Relaxed crystal structures

RbPdVF6 (F-43m), relaxed in r2SCAN+U:
{"group": "F-43m", "cell": {"a": 8.249}, "sites": [["V", "4a", 0, 0, 0], ["Pd", "4b", 0.5, 0.5, 0.5], ["Rb", "4c", 0.25, 0.25, 0.25], ["F", "24f", 0.2365, 0, 0]]}

LiV2F6 (R3), relaxed in r2SCAN+U:
{"group": "R3", "cell": {"a": 5.087, "c": 14.087}, "sites": [["Li", "3a", 0, 0, 0], ["V", "3a", 0, 0, 0.199], ["V", "3a", 0, 0, 0.6966], ["F", "9b", -0.0382, 0.2863, 0.1052], ["F", "9b", 0.6883, 1.0117, 0.6151]]}

TiVClF5 (P1), relaxed in r2SCAN+U:
{"group": "P1", "cell": {"a": 5.026, "b": 5.364, "c": 4.814, "alpha": 85.62, "beta": 89.64, "gamma": 119.34}, "sites": [["V", "1a", 0.3233, 0.6467, 0.99], ["Ti", "1a", 0.6661, 0.337, 0.5101], ["Cl", "1a", 0.7205, 0.0028, 0.2526], ["F", "1a", 0.9915, 0.385, 0.7356], ["F", "1a", 0.3858, 0.3592, 0.2681], ["F", "1a", 0.6115, 0.5797, 0.7393], ["F", "1a", 0.3751, 0.0062, 0.7353], ["F", "1a", 0.985, 0.6147, 0.2562]]}

NbVOF5 (P1), relaxed in r2SCAN+U:
{"group": "P1", "cell": {"a": 5.014, "b": 5.044, "c": 4.791, "alpha": 91.01, "beta": 89.84, "gamma": 119.44}, "sites": [["V", "1a", 0.3333, 0.6667, 0], ["Nb", "1a", 0.658, 0.2999, 0.4796], ["O", "1a", 0.6201, 0.0026, 0.2574], ["F", "1a", 0.9829, 0.6318, 0.2644], ["F", "1a", 0.3562, 0.3537, 0.2592], ["F", "1a", 0.9874, 0.3507, 0.7344], ["F", "1a", 0.3601, 0.0114, 0.7474], ["F", "1a", 0.6283, 0.6196, 0.7394]]}

MnVOF5 (P1), relaxed in r2SCAN+U:
{"group": "P1", "cell": {"a": 4.857, "b": 4.961, "c": 4.643, "alpha": 90.5, "beta": 89.67, "gamma": 119.04}, "sites": [["Mn", "1a", 0.3333, 0.6667, 0], ["V", "1a", 0.6539, 0.2966, 0.4872], ["O", "1a", 0.6405, 0.027, 0.2839], ["F", "1a", 0.9646, 0.621, 0.2845], ["F", "1a", 0.3554, 0.3436, 0.2854], ["F", "1a", 0.9589, 0.3365, 0.7429], ["F", "1a", 0.3575, 0.0322, 0.7465], ["F", "1a", 0.6398, 0.6214, 0.739]]}

TiVF6 (R3), relaxed in r2SCAN+U:
{"group": "R3", "cell": {"a": 5.042, "c": 14.913}, "sites": [["V", "3a", 0, 0, 0], ["Ti", "3a", 0, 0, 0.1808], ["F", "9b", 0.2932, 0.284, 0.0983], ["F", "9b", 0.3214, 0.0307, 0.2536]]}
